Relaxed crystal structures

Pt2Au2ZrO5 (R3m), relaxed in r2SCAN:
{"group": "R3m", "cell": {"a": 3.191, "c": 47.934}, "sites": [["Pt", "3a", 0, 0, 0], ["Pt", "3a", 0, 0, 0.177], ["Au", "3a", 0, 0, 0.2626], ["Au", "3a", 0, 0, 0.5515], ["Zr", "3a", 0, 0, 0.7547], ["O", "3a", 0, 0, 0.1083], ["O", "3a", 0, 0, 0.3141], ["O", "3a", 0, 0, 0.4006], ["O", "3a", 0, 0, 0.6852], ["O", "3a", 0, 0, 0.8242]]}

Pt2Au2ZrO5 (Pmn21), relaxed in r2SCAN:
{"group": "Pmn2_1", "cell": {"a": 3.178, "b": 35.673, "c": 4.672}, "sites": [["Zr", "2a", 0, 0.0355, 0], ["Zr", "2a", 0, 0.8935, 0.0008], ["Pt", "2a", 0, 0.1735, -0.0074], ["Pt", "2a", 0, 0.7652, -0.0051], ["Pt", "2a", 0, 0.2967, 0.0112], ["Pt", "2a", 0, 0.6291, 0.2638], ["Au", "2a", 0, 0.3652, 0.2641], ["Au", "2a", 0, 0.4327, 0.5988], ["Au", "2a", 0, 0.5647, 0.5988], ["Au", "2a", 0, 0.5019, -0.0217], ["O", "2a", 0, 0.9393, 0.2869], ["O", "2a", 0, 0.9901, 0.7138], ["O", "2a", 0, 0.1304, 0.7211], ["O", "2a", 0, 0.081, 0.2912], ["O", "2a", 0, 0.8096, 0.2586], ["O", "2a", 0, 0.8487, 0.7006], ["O", "2a", 0, 0.2517, 0.7255], ["O", "2a", 0, 0.2174, 0.2596], ["O", "2a", 0, 0.685, 0.282], ["O", "2a", 0, 0.719, 0.7483]]}

Pt2Au2ZrO5 (Pm), relaxed in r2SCAN:
{"group": "Pm", "cell": {"a": 4.661, "b": 3.181, "c": 70.547, "beta": 90.39}, "sites": [["Zr", "1a", 0, 0, 0.0178], ["Zr", "1b", 0.5037, 0.5, 0.0538], ["Zr", "1a", 0.0062, 0, 0.0897], ["Zr", "1b", 0.5103, 0.5, 0.1256], ["Zr", "1b", 0.4964, 0.5, 0.9818], ["Zr", "1a", -0.0072, 0, 0.9459], ["Zr", "1b", 0.4881, 0.5, 0.9099], ["Zr", "1a", -0.0151, 0, 0.874], ["Pt", "1a", 0.0059, 0, 0.1596], ["Pt", "1b", 0.5089, 0.5, 0.1907], ["Pt", "1a", 0.0114, 0, 0.2218], ["Pt", "1b", 0.5152, 0.5, 0.2528], ["Pt", "1a", 0.0159, 0, 0.2839], ["Pt", "1b", 0.5075, 0.5, 0.3153], ["Pt", "1b", 0.2901, 0.5, 0.3495], ["Pt", "1a", 0.7946, 0, 0.3517], ["Pt", "1b", 0.4737, 0.5, 0.8401], ["Pt", "1a", -0.0296, 0, 0.809], ["Pt", "1b", 0.4666, 0.5, 0.7779], ["Pt", "1a", -0.0359, 0, 0.7468], ["Pt", "1b", 0.4585, 0.5, 0.7158], ["Pt", "1a", 0.9436, 0, 0.6843], ["Pt", "1a", 0.7184, 0, 0.6501], ["Pt", "1b", 0.2232, 0.5, 0.6479], ["Au", "1a", 0.419, 0, 0.383], ["Au", "1b", 0.9227, 0.5, 0.3831], ["Au", "1a", 0.0505, 0, 0.4161], ["Au", "1b", 0.5492, 0.5, 0.4163], ["Au", "1a", 0.6819, 0, 0.4495], ["Au", "1b", 0.1806, 0.5, 0.4496], ["Au", "1a", 0.3111, 0, 0.4829], ["Au", "1b", 0.8106, 0.5, 0.483], ["Au", "1a", 0.9402, 0, 0.5165], ["Au", "1b", 0.4394, 0.5, 0.5164], ["Au", "1a", 0.5576, 0, 0.5499], ["Au", "1b", 0.0591, 0.5, 0.55], ["Au", "1a", -0.0462, 0, 0.5834], ["Au", "1b", 0.4554, 0.5, 0.5835], ["Au", "1a", 0.3421, 0, 0.6165], ["Au", "1b", 0.8384, 0.5, 0.6167], ["O", "1b", 0.7913, 0.5, 0.0309], ["O", "1b", 0.2088, 0.5, 0.0047], ["O", "1a", 0.7166, 0, 0.0668], ["O", "1a", 0.2924, 0, 0.0406], ["O", "1b", 0.7949, 0.5, 0.1025], ["O", "1b", 0.2171, 0.5, 0.0767], ["O", "1a", 0.7298, 0, 0.1379], ["O", "1a", 0.3002, 0, 0.1127], ["O", "1b", 0.7757, 0.5, 0.1685], ["O", "1b", 0.2107, 0.5, 0.1482], ["O", "1a", 0.7432, 0, 0.1994], ["O", "1a", 0.2772, 0, 0.1817], ["O", "1b", 0.7781, 0.5, 0.2304], ["O", "1b", 0.2438, 0.5, 0.213], ["O", "1a", 0.7523, 0, 0.2612], ["O", "1a", 0.2802, 0, 0.2442], ["O", "1b", 0.7818, 0.5, 0.2919], ["O", "1b", 0.2524, 0.5, 0.2754], ["O", "1a", 0.7441, 0, 0.3238], ["O", "1a", 0.2685, 0, 0.3072], ["O", "1a", 0.285, 0, 0.9687], ["O", "1a", 0.7079, 0, 0.995], ["O", "1b", 0.2031, 0.5, 0.9328], ["O", "1b", 0.7842, 0.5, 0.959], ["O", "1a", 0.2742, 0, 0.8971], ["O", "1a", 0.7015, 0, 0.923], ["O", "1b", 0.202, 0.5, 0.8617], ["O", "1b", 0.7775, 0.5, 0.8869], ["O", "1a", 0.2417, 0, 0.8312], ["O", "1a", 0.6809, 0, 0.8514], ["O", "1b", 0.203, 0.5, 0.8003], ["O", "1b", 0.7406, 0.5, 0.818], ["O", "1a", 0.2316, 0, 0.7693], ["O", "1a", 0.7008, 0, 0.7866], ["O", "1b", 0.1995, 0.5, 0.7384], ["O", "1b", 0.7308, 0.5, 0.7554], ["O", "1a", 0.2226, 0, 0.7077], ["O", "1a", 0.6967, 0, 0.7242], ["O", "1b", 0.1784, 0.5, 0.6758], ["O", "1b", 0.7064, 0.5, 0.6924]]}

Pt2Au2ZrO5 (Pmn21), relaxed in r2SCAN:
{"group": "Pmn2_1", "cell": {"a": 3.192, "b": 35.957, "c": 4.621}, "sites": [["Pt", "2a", 0, 0.0307, -0.0004], ["Pt", "2a", 0, 0.908, 0], ["Pt", "2a", 0, 0.1532, -0.0026], ["Zr", "2a", 0, 0.7805, -0.0115], ["Zr", "2a", 0, 0.2891, -0.0209], ["Pt", "2a", 0, 0.6292, 0.2956], ["Au", "2a", 0, 0.3673, 0.2893], ["Au", "2a", 0, 0.4328, 0.6413], ["Au", "2a", 0, 0.5647, 0.6365], ["Au", "2a", 0, 0.5024, 0.0182], ["O", "2a", 0, 0.9518, 0.2672], ["O", "2a", 0, 0.9868, 0.7322], ["O", "2a", 0, 0.1098, 0.7313], ["O", "2a", 0, 0.0747, 0.2672], ["O", "2a", 0, 0.8245, 0.29], ["O", "2a", 0, 0.864, 0.73], ["O", "2a", 0, 0.2441, 0.7165], ["O", "2a", 0, 0.1968, 0.27], ["O", "2a", 0, 0.6882, 0.2713], ["O", "2a", 0, 0.7327, 0.7274]]}

Pt2Au2ZrO5 (Pmn21), relaxed in r2SCAN:
{"group": "Pmn2_1", "cell": {"a": 3.188, "b": 18.502, "c": 4.531}, "sites": [["Pt", "2a", 0, 0.1717, 0], ["Pt", "2a", 0, 0.7013, 0.0043], ["Au", "2a", 0, 0.0382, 0.2082], ["Au", "2a", 0, 0.8918, 0.1213], ["Zr", "2a", 0, 0.4305, 0.9984], ["O", "2a", 0, 0.2637, 0.7383], ["O", "2a", 0, 0.3416, 0.2924], ["O", "2a", 0, 0.5213, 0.7133], ["O", "2a", 0, 0.6156, 0.2716], ["O", "2a", 0, 0.7913, 0.7597]]}

Pt2Au2ZrO5 (C2/m), relaxed in r2SCAN:
{"group": "C2/m", "cell": {"a": 6.005, "b": 15.587, "c": 6.433, "beta": 106.34}, "sites": [["Pt", "2a", 0, 0, 0], ["Au", "4g", 0, 0.2029, 0], ["Au", "4g", 0, 0.4036, 0], ["Pt", "2d", 0, 0.5, 0.5], ["Pt", "4h", 0, 0.3012, 0.5], ["Zr", "4h", 0, 0.1009, 0.5], ["O", "4i", -0.0318, 0, 0.2981], ["O", "8j", 0.101, 0.2045, 0.3316], ["O", "8j", 0.1155, 0.4, 0.3474]]}

Pt2Au2ZrO5 (P-3m1), relaxed in r2SCAN:
{"group": "P-3m1", "cell": {"a": 3.174, "c": 130.794}, "sites": [["Zr", "2c", 0, 0, 0.0187], ["Zr", "2c", 0, 0, 0.0561], ["Zr", "2c", 0, 0, 0.0934], ["Zr", "2c", 0, 0, 0.1308], ["Pt", "2c", 0, 0, 0.1654], ["Pt", "2c", 0, 0, 0.1973], ["Pt", "2c", 0, 0, 0.2291], ["Pt", "2c", 0, 0, 0.2609], ["Pt", "2c", 0, 0, 0.2927], ["Pt", "2c", 0, 0, 0.3244], ["Pt", "2d", "1/3", "2/3", 0.3483], ["Pt", "2d", "1/3", "2/3", 0.637], ["Au", "2c", 0, 0, 0.3787], ["Au", "2d", "1/3", "2/3", 0.3949], ["Au", "2d", "1/3", "2/3", 0.5889], ["Au", "2c", 0, 0, 0.4273], ["Au", "2d", "1/3", "2/3", 0.4434], ["Au", "2d", "1/3", "2/3", 0.5404], ["Au", "2c", 0, 0, 0.4758], ["Au", "2d", "1/3", "2/3", 0.4919], ["O", "2d", "1/3", "2/3", 0.0263], ["O", "2d", "1/3", "2/3", 0.9889], ["O", "2d", "1/3", "2/3", 0.0637], ["O", "2d", "1/3", "2/3", 0.9516], ["O", "2d", "1/3", "2/3", 0.1011], ["O", "2d", "1/3", "2/3", 0.9142], ["O", "2d", "1/3", "2/3", 0.1384], ["O", "2d", "1/3", "2/3", 0.8768], ["O", "2d", "1/3", "2/3", 0.1723], ["O", "2d", "1/3", "2/3", 0.8415], ["O", "2d", "1/3", "2/3", 0.2041], ["O", "2d", "1/3", "2/3", 0.8096], ["O", "2d", "1/3", "2/3", 0.236], ["O", "2d", "1/3", "2/3", 0.7778], ["O", "2d", "1/3", "2/3", 0.2678], ["O", "2d", "1/3", "2/3", 0.746], ["O", "2d", "1/3", "2/3", 0.2996], ["O", "2d", "1/3", "2/3", 0.7142], ["O", "2d", "1/3", "2/3", 0.3319], ["O", "2d", "1/3", "2/3", 0.6825]]}

Pt2Au2ZrO5 (P21/m), relaxed in r2SCAN:
{"group": "P2_1/m", "cell": {"a": 5.48, "b": 3.195, "c": 31.331, "beta": 93.16}, "sites": [["Pt", "2e", 0.0148, 0.25, 0.1576], ["Pt", "2e", 0.1006, 0.25, 0.6634], ["Pt", "2e", 0.1231, 0.25, 0.7441], ["Pt", "2e", 0.3841, 0.25, 0.2963], ["Au", "2e", 0.1357, 0.25, 0.9725], ["Au", "2e", 0.496, 0.25, 0.8417], ["Au", "2e", 0.6355, 0.25, 0.9621], ["Au", "2e", 0.6709, 0.25, 0.0903], ["Zr", "2e", 0.6185, 0.25, 0.4176], ["Zr", "2e", 0.8534, 0.25, 0.542], ["O", "2e", 0.1097, 0.25, 0.252], ["O", "2e", 0.1181, 0.25, 0.5934], ["O", "2e", 0.1277, 0.25, 0.3389], ["O", "2e", 0.1461, 0.25, 0.8139], ["O", "2e", 0.3734, 0.25, 0.4679], ["O", "2e", 0.6056, 0.25, 0.5942], ["O", "2e", 0.6433, 0.25, 0.2533], ["O", "2e", 0.6627, 0.25, 0.3427], ["O", "2e", 0.8326, 0.25, 0.8706], ["O", "2e", 0.8806, 0.25, 0.4716]]}

Pt2Au2ZrO5 (P21/m), relaxed in r2SCAN:
{"group": "P2_1/m", "cell": {"a": 5.498, "b": 3.209, "c": 60.842, "beta": 89.68}, "sites": [["Zr", "2e", 0.8557, 0.75, 0.0219], ["Zr", "2e", 0.3546, 0.25, 0.0429], ["Zr", "2e", 0.654, 0.75, 0.0864], ["Zr", "2e", 0.1378, 0.25, 0.1068], ["Pt", "2e", 0.4388, 0.75, 0.1491], ["Pt", "2e", -0.0545, 0.25, 0.1696], ["Pt", "2e", 0.4426, 0.75, 0.1907], ["Pt", "2e", 0.7447, 0.25, 0.2264], ["Pt", "2e", 0.0487, 0.75, 0.2621], ["Pt", "2e", 0.5398, 0.25, 0.2831], ["Pt", "2e", 0.0485, 0.75, 0.3038], ["Pt", "2e", 0.2096, 0.25, 0.3546], ["Au", "2e", 0.699, 0.75, 0.3543], ["Au", "2e", 0.8831, 0.25, 0.3889], ["Au", "2e", 0.6233, 0.75, 0.4184], ["Au", "2e", 0.1297, 0.75, 0.4188], ["Au", "2e", 0.875, 0.25, 0.4517], ["Au", "2e", 0.3761, 0.25, 0.4504], ["Au", "2e", 0.6241, 0.75, 0.4837], ["Au", "2e", 0.1262, 0.75, 0.4836], ["O", "2e", 0.1114, 0.25, 0.014], ["O", "2e", 0.6217, 0.25, 0.018], ["O", "2e", 0.1205, 0.75, 0.0467], ["O", "2e", 0.6084, 0.75, 0.0506], ["O", "2e", 0.3845, 0.25, 0.0792], ["O", "2e", 0.8774, 0.25, 0.0812], ["O", "2e", 0.4027, 0.75, 0.1125], ["O", "2e", 0.9184, 0.75, 0.1131], ["O", "2e", 0.6672, 0.25, 0.1484], ["O", "2e", 0.2012, 0.25, 0.1455], ["O", "2e", 0.6822, 0.25, 0.1932], ["O", "2e", 0.2161, 0.25, 0.1914], ["O", "2e", 0.5146, 0.75, 0.2254], ["O", "2e", 0.9727, 0.75, 0.227], ["O", "2e", 0.8092, 0.25, 0.2595], ["O", "2e", 0.2741, 0.25, 0.261], ["O", "2e", 0.8157, 0.25, 0.3049], ["O", "2e", 0.2814, 0.25, 0.306], ["O", "2e", 0.0403, 0.75, 0.3402], ["O", "2e", 0.3709, 0.75, 0.369]]}
